Relaxed crystal structures

Tb2Rh3Si5 (C2/c), relaxed in r2SCAN:
{"group": "C2/c", "cell": {"a": 11.085, "b": 11.77, "c": 5.669, "beta": 118.3}, "sites": [["Tb", "8f", 0.2327, 0.1338, 0.2383], ["Rh", "4e", 0, 0.5021, 0.25], ["Rh", "8f", 0.1009, 0.1394, 0.6261], ["Si", "4e", 0, 0.0114, 0.25], ["Si", "4e", 0, 0.2757, 0.25], ["Si", "4e", 0, 0.7114, 0.25], ["Si", "8f", 0.1609, 0.3954, 0.1605]]}

Tb2Ir3Si5 (Ibam), relaxed in r2SCAN:
{"group": "Ibam", "cell": {"a": 9.937, "b": 11.433, "c": 5.817}, "sites": [["Tb", "8j", 0.2294, 0.3694, 0], ["Ir", "4a", 0, 0, 0.25], ["Ir", "8j", 0.1144, 0.6396, 0], ["Si", "4b", 0.5, 0, 0.25], ["Si", "8g", 0, 0.2267, 0.25], ["Si", "8j", 0.1546, 0.1061, 0]]}

Sc2Co3Si5 (C2/c), relaxed in r2SCAN:
{"group": "C2/c", "cell": {"a": 10.365, "b": 11.142, "c": 5.316, "beta": 118.01}, "sites": [["Sc", "8f", 0.2314, 0.1401, 0.2347], ["Co", "4e", 0, 0.5024, 0.25], ["Co", "8f", 0.0962, 0.1401, 0.6285], ["Si", "4e", 0, 0.0146, 0.25], ["Si", "4e", 0, 0.2729, 0.25], ["Si", "4e", 0, 0.7094, 0.25], ["Si", "8f", 0.1696, 0.4042, 0.1698]]}

La2Rh3Si5 (Ibam), relaxed in r2SCAN:
{"group": "Ibam", "cell": {"a": 10.027, "b": 11.901, "c": 5.867}, "sites": [["La", "8j", 0.2328, 0.3697, 0], ["Rh", "4a", 0, 0, 0.25], ["Rh", "8j", 0.1102, 0.6384, 0], ["Si", "4b", 0.5, 0, 0.25], ["Si", "8g", 0, 0.2262, 0.25], ["Si", "8j", 0.1492, 0.1075, 0]]}

Sc2Rh3Si5 (C2/c), relaxed in r2SCAN:
{"group": "C2/c", "cell": {"a": 10.796, "b": 11.608, "c": 5.526, "beta": 117.3}, "sites": [["Sc", "8f", 0.2309, 0.137, 0.2379], ["Rh", "4e", 0, 0.5015, 0.25], ["Rh", "8f", 0.0999, 0.1408, 0.6287], ["Si", "4e", 0, 0.0147, 0.25], ["Si", "4e", 0, 0.2764, 0.25], ["Si", "4e", 0, 0.7073, 0.25], ["Si", "8f", 0.1659, 0.3974, 0.1635]]}

Tb2Rh3Ge5 (Ibam), relaxed in r2SCAN:
{"group": "Ibam", "cell": {"a": 10.049, "b": 11.87, "c": 5.943}, "sites": [["Tb", "8j", 0.2289, 0.3657, 0], ["Rh", "4a", 0, 0, 0.25], ["Rh", "8j", 0.1068, 0.642, 0], ["Ge", "4b", 0.5, 0, 0.25], ["Ge", "8g", 0, 0.2206, 0.25], ["Ge", "8j", 0.1629, 0.098, 0]]}

Lu2Rh3Ge5 (C2/c), no spin, relaxed in r2SCAN:
{"group": "C2/c", "cell": {"a": 11.212, "b": 12.038, "c": 5.795, "beta": 117.75}, "sites": [["Lu", "8f", 0.2285, 0.1407, 0.2329], ["Rh", "4e", 0, 0.5021, 0.25], ["Rh", "8f", 0.0985, 0.1431, 0.6236], ["Ge", "4e", 0, 0.0122, 0.25], ["Ge", "4e", 0, 0.2789, 0.25], ["Ge", "4e", 0, 0.7071, 0.25], ["Ge", "8f", 0.1702, 0.4058, 0.1681]]}

Sc2Ir3Si5 (C2/c), relaxed in r2SCAN:
{"group": "C2/c", "cell": {"a": 10.847, "b": 11.553, "c": 5.585, "beta": 116.69}, "sites": [["Sc", "8f", 0.2271, 0.1377, 0.2298], ["Ir", "4e", 0, 0.503, 0.25], ["Ir", "8f", 0.1035, 0.1409, 0.6323], ["Si", "4e", 0, 0.0174, 0.25], ["Si", "4e", 0, 0.272, 0.25], ["Si", "4e", 0, 0.7079, 0.25], ["Si", "8f", 0.1643, 0.3966, 0.1643]]}

Sc2Rh3Si5 (P4/mnc), relaxed in r2SCAN:
{"group": "P4/mnc", "cell": {"a": 10.535, "c": 5.418}, "sites": [["Sc", "8h", 0.2662, 0.4339, 0], ["Rh", "8h", 0.1422, 0.1277, 0], ["Rh", "4d", 0, 0.5, 0.25], ["Si", "8g", 0.1755, 0.6755, 0.25], ["Si", "4e", 0, 0, 0.2857], ["Si", "8h", 0.0291, 0.3179, 0]]}

Sc2Co3Si5 (P4/mnc), relaxed in r2SCAN:
{"group": "P4/mnc", "cell": {"a": 10.075, "c": 5.234}, "sites": [["Sc", "8h", 0.2641, 0.433, 0], ["Co", "8h", 0.1418, 0.1241, 0], ["Co", "4d", 0, 0.5, 0.25], ["Si", "8g", 0.1792, 0.6792, 0.25], ["Si", "4e", 0, 0, 0.2673], ["Si", "8h", 0.0267, 0.3184, 0]]}

Sc2Co3Si5 (P4/mnc), relaxed in PBEsol:
{"group": "P4/mnc", "cell": {"a": 10.046, "c": 5.198}, "sites": [["Sc", "8h", 0.2648, 0.4336, 0], ["Co", "8h", 0.1422, 0.1231, 0], ["Co", "4d", 0, 0.5, 0.25], ["Si", "8g", 0.1794, 0.6794, 0.25], ["Si", "4e", 0, 0, 0.2686], ["Si", "8h", 0.029, 0.3177, 0]]}

Lu2Co3Si5 (P4/mnc), relaxed in PBEsol:
{"group": "P4/mnc", "cell": {"a": 10.174, "c": 5.283}, "sites": [["Lu", "8h", 0.2633, 0.432, 0], ["Co", "8h", 0.1419, 0.1242, 0], ["Co", "4d", 0, 0.5, 0.25], ["Si", "8g", 0.1799, 0.6799, 0.25], ["Si", "4e", 0, 0, 0.2597], ["Si", "8h", 0.0243, 0.3185, 0]]}

Tb2Rh3Sn5 (Ibam), relaxed in PBEsol:
{"group": "Ibam", "cell": {"a": 10.632, "b": 12.807, "c": 6.212}, "sites": [["Tb", "8j", 0.2246, 0.3463, 0], ["Rh", "4a", 0, 0, 0.25], ["Rh", "8j", 0.0998, 0.646, 0], ["Sn", "4b", 0.5, 0, 0.25], ["Sn", "8g", 0, 0.213, 0.25], ["Sn", "8j", 0.1776, 0.0787, 0]]}
